Relaxed crystal structures

Zr5GeSb3 (P63/mcm), relaxed in PBE:
{"group": "P6_3/mcm", "cell": {"a": 8.682, "c": 5.878}, "sites": [["Zr", "4d", "1/3", "2/3", 0], ["Zr", "6g", 0.2648, 0, 0.25], ["Ge", "2b", 0, 0, 0], ["Sb", "6g", 0.6061, 0, 0.25]]}
